Relaxed structures: I-42d ZnGeP2(100) on I-42d CuBSe2(101)

1 cell of ZnGeP2(100) on 2 of CuBSe2(101), with [010] along [010]; the film is strained by +2.9% and −2.9% in the plane and +0.2% along its normal. The learned potential PET-MAD placed the film on the substrate, for up to three pairs of terminations. DFT then relaxed up to 6 Å on each side of the interface, with the rest of the substrate held and the rest of the film rigid, and the same atoms of each slab alone.

The interface (16 B, 16 Cu, 18 Ge, 36 P, 32 Se and 18 Zn atoms), relaxed in r2SCAN+rVV10:
136
Lattice="5.2733 0 0 0 10.9908 0 0 0 57.6" pbc="T T F"
Se 3.919 0.525 7.191
Se 1.282 6.02 7.191
Se 3.727 3.812 7.889
Se 1.09 9.307 7.889
B 2.926 1.992 8.075
B 0.29 7.487 8.075
B 2.629 5.412 8.609
B 5.266 10.907 8.609
Se 1.237 1.632 9.005
Se 3.874 7.128 9.005
Cu 5.215 3.471 9.737
Cu 2.579 8.966 9.737
Se 1.568 5.069 10.363
Se 4.205 10.565 10.363
Cu 2.64 1.29 10.896
Cu 0.004 6.785 10.896
Se 3.953 3.096 11.712
Se 1.316 8.592 11.712
B 2.634 4.658 12.088
B 5.271 10.153 12.088
Se 1.075 0.86 12.656
Se 3.712 6.356 12.656
B 0 2.55 13.234
B 2.637 8.046 13.234
Se 1.318 4.124 13.599
Se 3.955 9.619 13.599
Cu 2.637 0.435 14.391
Cu 0 5.931 14.391
Se 4.198 2.125 14.969
Se 1.562 7.621 14.969
Cu 2.637 3.815 15.547
Cu 0 9.311 15.547
Se 1.318 0.127 16.339
Se 3.955 5.622 16.339
B 0 1.7 16.704
B 2.637 7.196 16.704
Se 1.075 3.39 17.282
Se 3.712 8.886 17.282
B 0 5.08 17.861
B 2.637 10.576 17.861
Se 3.955 1.159 18.226
Se 1.318 6.654 18.226
Cu 2.637 2.965 19.017
Cu 0 8.461 19.017
Se 4.208 4.644 19.64
Se 1.542 10.17 19.579
Cu 5.264 0.863 20.18
Cu 2.541 6.253 20.234
Se 3.874 8.121 20.821
Se 1.342 2.646 20.964
B 2.618 9.726 21.293
B 5.271 4.177 21.41
Se 3.747 0.368 21.909
Se 1.023 5.888 22.031
B 5.163 7.658 22.354
B 2.628 2.075 22.495
Se 1.285 9.112 22.805
Se 4.041 3.563 22.987
Cu 2.923 5.593 23.474
Cu 5.093 10.701 23.859
Se 4.01 7.68 24.03
Se 1.636 1.515 24.185
Ge 3.402 0.221 25.459
Cu 0.364 8.784 25.497
Cu 0.708 3.023 25.773
Zn 3.567 5.823 25.941
P 1.895 9.926 26.726
P 4.52 1.765 26.832
P 1.932 4.487 26.824
P 4.823 7.335 27.04
Zn 0.701 0.397 28.121
Ge 3.301 3.127 28.209
Zn 3.258 8.701 28.188
Ge 0.777 5.907 28.315
P 1.974 1.768 29.572
P 4.646 4.506 29.553
P 2.082 7.275 29.649
P 4.646 10.042 29.569
Ge 3.326 0.414 30.924
Zn 0.687 3.147 30.948
Ge 0.688 8.653 30.929
Zn 3.372 5.869 30.975
P 4.639 1.78 32.304
P 2.011 4.527 32.326
P 4.66 7.272 32.303
P 2.014 10.021 32.28
Zn 0.694 0.398 33.663
Ge 3.329 3.15 33.663
Ge 0.694 5.903 33.664
Zn 3.331 8.652 33.663
P 2.023 1.777 35.024
P 4.651 4.526 35.002
P 2.003 7.275 35.026
P 4.647 10.022 35.048
Ge 3.331 0.407 36.386
Zn 0.694 3.156 36.385
Zn 3.33 5.894 36.385
Ge 0.693 8.646 36.385
P 4.639 1.78 37.748
P 4.66 7.272 37.746
P 2.014 10.021 37.724
P 2.011 4.527 37.77
Zn 0.694 0.398 39.107
Ge 3.329 3.15 39.107
Ge 0.694 5.903 39.108
Zn 3.331 8.652 39.107
P 4.651 4.526 40.446
P 2.023 1.777 40.468
P 2.003 7.275 40.47
P 4.647 10.022 40.492
Ge 3.331 0.407 41.83
Zn 0.694 3.156 41.828
Zn 3.33 5.894 41.829
Ge 0.693 8.646 41.829
P 4.639 1.78 43.192
P 2.011 4.527 43.214
P 4.66 7.272 43.19
P 2.014 10.021 43.168
Zn 0.631 0.347 44.51
Ge 3.338 3.163 44.559
Ge 0.728 5.928 44.562
Zn 3.304 8.623 44.584
P 1.958 1.74 45.797
P 4.702 4.548 45.893
P 4.61 10.03 45.935
P 2.021 7.241 46.001
Ge 3.225 0.421 47.221
Zn 0.774 3.135 47.244
Ge 0.628 8.643 47.325
Zn 3.505 5.939 47.394
P 4.198 2.214 48.484
P 2.642 3.849 48.536
P 1.77 10.253 48.674
P 4.921 7.177 48.847
Zn 3.324 8.684 49.05
Ge 2.905 2.578 50.417

The strained slab of I-42d ZnGeP2(100) alone (18 Ge, 36 P and 18 Zn atoms), relaxed in r2SCAN+rVV10:
72
Lattice="5.2733 0 0 0 10.9908 0 0 0 38.4" pbc="T T F"
Ge 2.839 1.038 6.563
Zn 3.335 5.873 7.861
P 4.933 7.383 8.095
P 1.778 4.31 8.277
P 2.672 10.714 8.418
P 4.201 1.335 8.483
Ge 0.621 5.905 9.62
Zn 3.513 8.574 9.582
Zn 0.782 0.414 9.72
Ge 3.227 3.148 9.723
P 2.013 7.295 10.949
P 4.607 4.524 11.01
P 4.705 9.995 11.047
P 1.964 1.825 11.138
Ge 3.342 0.399 12.389
Zn 0.629 3.218 12.439
Zn 3.305 5.924 12.371
Ge 0.731 8.619 12.391
P 2.018 10.021 13.733
P 4.644 1.78 13.757
P 2.015 4.526 13.779
P 4.664 7.272 13.755
Zn 0.698 0.398 15.116
Ge 3.334 3.15 15.116
Ge 0.699 5.902 15.117
Zn 3.335 8.652 15.116
P 2.027 1.777 16.477
P 4.655 4.525 16.455
P 2.007 7.275 16.479
P 4.652 10.022 16.501
Ge 3.335 0.407 17.839
Zn 0.699 3.156 17.837
Zn 3.335 5.893 17.838
Ge 0.697 8.645 17.838
P 4.644 1.78 19.201
P 2.015 4.526 19.223
P 4.664 7.272 19.199
P 2.018 10.021 19.177
Zn 0.698 0.398 20.56
Ge 3.334 3.15 20.56
Ge 0.699 5.902 20.561
Zn 3.335 8.652 20.559
P 2.027 1.777 21.921
P 4.655 4.525 21.899
P 2.007 7.275 21.923
P 4.652 10.022 21.945
Ge 3.335 0.407 23.282
Zn 0.699 3.156 23.281
Zn 3.335 5.893 23.282
Ge 0.697 8.645 23.282
P 4.644 1.78 24.645
P 4.664 7.272 24.643
P 2.018 10.021 24.621
P 2.015 4.526 24.667
Zn 0.636 0.346 25.963
Ge 3.342 3.163 26.012
Ge 0.732 5.928 26.015
Zn 3.309 8.622 26.037
P 1.963 1.739 27.25
P 4.707 4.547 27.346
P 4.614 10.03 27.388
P 2.026 7.241 27.454
Ge 3.23 0.421 28.674
Zn 0.779 3.135 28.697
Zn 3.51 5.939 28.847
Ge 0.633 8.643 28.778
P 4.202 2.214 29.937
P 2.646 3.848 29.989
P 1.774 10.252 30.127
P 4.925 7.176 30.3
Zn 3.329 8.683 30.503
Ge 2.91 2.577 31.87

The interface (16 B, 16 Cu, 18 Ge, 36 P, 32 Se and 18 Zn atoms), relaxed in r2SCAN+rVV10:
136
Lattice="5.2733 0 0 0 10.9908 0 0 0 56" pbc="T T F"
Se 3.919 0.525 6.689
Se 1.282 6.02 6.689
Se 3.727 3.812 7.387
Se 1.09 9.307 7.387
B 2.926 1.992 7.573
B 0.29 7.487 7.573
B 2.629 5.412 8.107
B 5.266 10.907 8.107
Se 1.237 1.632 8.502
Se 3.874 7.128 8.502
Cu 5.215 3.471 9.235
Cu 2.579 8.966 9.235
Se 1.568 5.069 9.861
Se 4.205 10.565 9.861
Cu 2.64 1.29 10.394
Cu 0.004 6.785 10.394
Se 3.953 3.096 11.21
Se 1.316 8.592 11.21
B 2.634 4.658 11.586
B 5.271 10.153 11.586
Se 1.075 0.86 12.154
Se 3.712 6.356 12.154
B 0 2.55 12.732
B 2.637 8.046 12.732
Se 1.318 4.124 13.097
Se 3.955 9.619 13.097
Cu 2.637 0.435 13.889
Cu 0 5.931 13.889
Se 4.198 2.125 14.467
Se 1.562 7.621 14.467
Cu 2.637 3.815 15.045
Cu 0 9.311 15.045
Se 1.318 0.127 15.837
Se 3.955 5.622 15.837
B 0 1.7 16.202
B 2.637 7.196 16.202
Se 1.075 3.39 16.78
Se 3.712 8.886 16.78
B 0 5.08 17.359
B 2.637 10.576 17.359
Se 3.955 1.159 17.723
Se 1.318 6.654 17.723
Cu 2.637 2.965 18.515
Cu 0 8.461 18.515
Se 4.205 4.652 19.096
Se 1.563 10.165 19.073
Cu 5.209 0.805 19.728
Cu 2.562 6.274 19.706
Se 1.311 2.628 20.415
Se 3.916 8.08 20.389
B 0.001 4.209 20.839
B 2.626 9.651 20.778
Se 3.714 0.347 21.521
Se 1.054 5.879 21.495
B 2.646 2.138 21.916
B 5.151 7.566 21.953
Se 1.218 9.181 22.194
Se 3.966 3.713 22.342
Cu 2.392 5.526 23.497
Se 1.592 1.964 23.651
Cu 4.707 0.002 23.785
Se 4.204 7.085 23.79
Cu 2.368 8.441 24.216
Cu 0.491 4.064 24.288
P 3.312 1.277 25.037
P 0.713 9.689 25.104
Zn 1.676 5.464 25.929
Ge 4.575 3.067 26.09
Zn 4.416 8.447 26.234
Ge 1.79 0.138 26.45
P 0.432 6.895 27.444
P 3.058 4.229 27.453
P 0.382 1.564 27.58
P 3.108 9.7 27.678
Ge 4.362 5.577 28.838
Zn 1.763 2.897 28.903
Ge 1.73 8.28 28.877
Zn 4.439 0.124 28.972
P 0.403 4.24 30.25
P 3.075 6.945 30.217
P 3.06 1.487 30.277
P 0.462 9.685 30.265
Ge 1.755 0.09 31.612
Ge 4.39 2.843 31.613
Zn 1.754 5.592 31.612
Zn 4.391 8.329 31.612
P 0.434 1.466 32.951
P 3.082 4.215 32.975
P 0.437 6.962 32.998
P 3.061 9.708 32.974
Zn 4.39 0.097 34.334
Zn 1.754 2.834 34.334
Ge 4.392 5.586 34.334
Ge 1.753 8.338 34.335
P 3.074 1.467 35.719
P 0.425 4.213 35.696
P 3.07 6.961 35.673
P 0.445 9.711 35.697
Ge 1.755 0.09 37.056
Ge 4.39 2.843 37.057
Zn 1.754 5.592 37.056
Zn 4.391 8.329 37.056
P 0.434 1.466 38.395
P 3.082 4.215 38.419
P 0.437 6.962 38.441
P 3.061 9.708 38.418
Zn 4.39 0.097 39.778
Zn 1.754 2.834 39.778
Ge 4.392 5.586 39.778
Ge 1.753 8.338 39.779
P 0.425 4.213 41.139
P 3.07 6.961 41.117
P 0.445 9.711 41.141
P 3.074 1.467 41.163
Ge 1.755 0.09 42.5
Ge 4.39 2.843 42.501
Zn 1.754 5.592 42.5
Zn 4.391 8.329 42.5
P 0.398 1.446 43.813
P 3.117 4.285 43.867
P 0.452 6.959 43.901
P 3.074 9.668 43.864
Zn 1.689 2.887 45.08
Zn 4.402 0.047 45.234
Ge 4.463 5.619 45.304
Ge 1.789 8.281 45.255
P 2.964 1.506 46.365
P 0.358 4.084 46.611
P 0.568 9.699 46.598
P 3.114 6.952 46.742
Zn 2.294 4.852 47.629
Zn 4.096 8.882 47.831
Ge 1.692 0.315 47.893
Ge 3.959 2.936 47.887
P 5.042 1.172 49.238
P 3.456 10.564 49.336

The strained slab of I-42d ZnGeP2(100) alone (18 Ge, 36 P and 18 Zn atoms), relaxed in r2SCAN+rVV10:
72
Lattice="5.2733 0 0 0 10.9908 0 0 0 38.4" pbc="T T F"
P 0.076 10.561 6.931
P 3.761 1.169 7.027
Ge 1.848 0.299 8.367
Ge 4.837 2.94 8.373
Zn 4.737 8.885 8.454
Zn 1.237 4.851 8.625
P 0.431 6.952 9.506
P 3.175 4.089 9.636
P 2.988 9.717 9.671
P 0.585 1.513 9.877
Zn 4.426 0.066 11.017
Ge 4.344 5.621 10.95
Ge 1.758 8.28 10.989
Zn 1.864 2.895 11.174
P 3.145 1.443 12.442
P 0.42 4.282 12.381
P 3.086 6.96 12.351
P 0.469 9.669 12.382
Ge 1.792 0.085 13.754
Ge 4.426 2.838 13.754
Zn 1.79 5.587 13.753
Zn 4.427 8.324 13.754
P 0.47 1.461 15.092
P 3.118 4.21 15.117
P 0.473 6.957 15.139
P 3.098 9.703 15.115
Zn 4.426 0.091 16.475
Zn 1.79 2.829 16.476
Ge 4.428 5.58 16.476
Ge 1.79 8.333 16.476
P 0.461 4.207 17.837
P 3.107 6.956 17.814
P 0.481 9.706 17.839
P 3.11 1.462 17.861
Ge 1.792 0.085 19.198
Ge 4.426 2.838 19.198
Zn 1.79 5.587 19.197
Zn 4.427 8.324 19.197
P 0.47 1.461 20.536
P 3.118 4.21 20.561
P 0.473 6.957 20.583
P 3.098 9.703 20.559
Zn 4.426 0.091 21.919
Zn 1.79 2.829 21.919
Ge 4.428 5.58 21.919
Ge 1.79 8.333 21.92
P 3.11 1.462 23.305
P 0.461 4.207 23.281
P 3.107 6.956 23.258
P 0.481 9.706 23.283
Ge 1.792 0.085 24.641
Ge 4.426 2.838 24.642
Zn 1.79 5.587 24.641
Zn 4.427 8.324 24.641
P 0.434 1.441 25.954
P 3.154 4.28 26.008
P 0.488 6.954 26.043
P 3.11 9.662 26.005
Zn 1.725 2.882 27.221
Zn 4.438 0.041 27.375
Ge 4.499 5.613 27.445
Ge 1.825 8.276 27.397
P 3 1.5 28.506
P 0.605 9.694 28.739
P 0.394 4.079 28.753
P 3.15 6.947 28.883
Zn 2.33 4.847 29.77
Ge 1.729 0.31 30.034
Ge 3.995 2.931 30.028
Zn 4.132 8.877 29.973
P 5.078 1.167 31.379
P 3.492 10.559 31.477

The interface (16 B, 16 Cu, 18 Ge, 36 P, 32 Se and 18 Zn atoms), relaxed in r2SCAN+rVV10:
136
Lattice="5.2733 0 0 0 10.9908 0 0 0 57.6" pbc="T T F"
Se 1.959 2.655 7.19
Se 4.596 8.151 7.19
Cu 0.083 1.523 7.46
Cu 2.72 7.018 7.46
Cu 0.25 3.924 8.242
Cu 2.887 9.419 8.242
Se 3.881 0.511 8.792
Se 1.244 6.006 8.792
B 2.577 2.156 9.091
B 5.213 7.652 9.091
Se 3.709 3.82 9.72
Se 1.072 9.315 9.72
B 0.003 0.025 10.289
B 2.639 5.52 10.289
Se 1.303 1.599 10.656
Se 3.94 7.095 10.656
Cu 5.271 3.41 11.445
Cu 2.634 8.906 11.445
Se 1.562 5.089 12.02
Se 4.199 10.585 12.02
Cu 2.637 1.285 12.595
Cu 0 6.781 12.595
Se 3.955 3.092 13.387
Se 1.318 8.588 13.387
B 2.637 4.666 13.752
B 0 10.161 13.752
Se 1.075 0.86 14.33
Se 3.712 6.356 14.33
B 0 2.55 14.908
B 2.637 8.046 14.908
Se 1.318 4.124 15.273
Se 3.955 9.619 15.273
Cu 2.637 0.435 16.065
Cu 0 5.931 16.065
Se 4.198 2.125 16.643
Se 1.562 7.621 16.643
Cu 2.637 3.815 17.222
Cu 0 9.311 17.222
Se 1.318 0.127 18.014
Se 3.955 5.622 18.014
B 0 1.7 18.378
B 2.637 7.196 18.378
Se 1.075 3.39 18.957
Se 3.712 8.886 18.957
B 5.267 5.097 19.534
B 2.629 10.571 19.526
Se 3.95 1.143 19.898
Se 1.329 6.646 19.925
Cu 2.637 2.94 20.73
Cu 0.015 8.458 20.682
Se 4.155 4.706 21.239
Se 1.582 10.144 21.256
Cu 5.225 0.75 21.855
Cu 2.55 6.356 21.98
Se 1.192 2.617 22.555
Se 3.982 8.155 22.617
B 5.212 4.362 22.968
B 2.69 9.738 22.966
B 2.893 2.186 23.398
Se 3.728 0.392 23.682
Se 1.015 5.911 23.746
B 0.061 7.8 24.138
Se 3.913 3.581 24.342
Se 1.425 9.306 24.493
P 4.663 7.85 26.003
P 3.127 6.263 26.073
Zn 4.034 9.829 27.194
Ge 4.29 4.621 27.442
Ge 1.296 7.24 27.365
Zn 0.664 2.732 27.492
P 5.118 0.643 28.383
P 2.577 3.473 28.586
P 2.429 8.886 28.569
P 0.014 6.104 28.904
Ge 3.766 1.951 29.87
Ge 1.169 10.305 29.884
Zn 3.833 7.571 29.969
Zn 1.3 4.676 30.141
P 2.502 0.618 31.268
P 5.11 3.292 31.315
P 5.178 8.928 31.314
P 2.577 6.151 31.379
Zn 1.217 2.003 32.684
Ge 3.854 4.752 32.685
Ge 1.219 7.504 32.684
Zn 3.854 10.256 32.684
P 2.545 3.379 34.048
P 5.171 6.129 34.023
P 2.525 8.877 34.046
P 5.174 0.632 34.07
Ge 3.856 2.009 35.406
Zn 1.218 4.761 35.406
Zn 3.854 7.498 35.406
Ge 1.217 10.247 35.407
P 2.534 0.633 36.745
P 5.162 3.382 36.768
P 2.537 6.128 36.792
P 5.182 8.875 36.77
Zn 1.217 2.003 38.128
Ge 3.854 4.752 38.129
Ge 1.219 7.504 38.128
Zn 3.854 10.256 38.128
P 5.174 0.632 39.514
P 2.545 3.379 39.491
P 5.171 6.129 39.467
P 2.525 8.877 39.49
Zn 3.854 7.498 40.85
Ge 3.856 2.009 40.85
Zn 1.218 4.761 40.85
Ge 1.217 10.247 40.851
P 2.534 0.633 42.189
P 5.162 3.382 42.212
P 2.537 6.128 42.235
P 5.182 8.875 42.213
Zn 1.217 2.003 43.572
Ge 3.854 4.752 43.573
Ge 1.219 7.504 43.572
Zn 3.854 10.256 43.572
P 2.581 3.309 44.939
P 5.135 6.148 44.885
P 2.538 8.918 44.936
P 5.189 0.635 44.973
Zn 1.153 4.707 46.152
Zn 3.865 7.548 46.306
Ge 1.252 10.305 46.328
Ge 3.926 1.976 46.376
P 2.427 6.089 47.437
P 5.095 3.51 47.684
P 0.032 8.886 47.67
P 2.577 0.642 47.814
Zn 1.757 2.743 48.701
Zn 3.559 9.703 48.904
Ge 3.422 4.659 48.959
Ge 1.156 7.28 48.965
P 4.506 6.423 50.31
P 2.92 8.021 50.408
